Relaxed surfaces of Zr2B3Ag (R-3m)

Miller indices refer to the conventional cell with roughly a = 3.2 Å, c = 52.9 Å. A slab's termination, or an adsorbate's site, needn't be the most stable one. Unless it was free, the lattice is the bulk crystal's, which may come from another functional.

A (0001) slab (2 Ag, 6 B and 4 Zr atoms), relaxed in r2SCAN:
12
Lattice="3.1664 0 0 -1.5832 2.7422 0 0 0 30.3364" pbc="T T F"
Ag 0 0 7.561
Zr 0 1.828 9.892
B 0 0 11.612
B 1.583 0.914 11.608
Zr 0 1.828 13.389
B 0 0 15.169
B 1.583 0.914 15.167
Zr 0 1.828 16.947
B 0 0 18.729
B 1.583 0.914 18.724
Zr 0 1.828 20.445
Ag 1.583 0.914 22.776
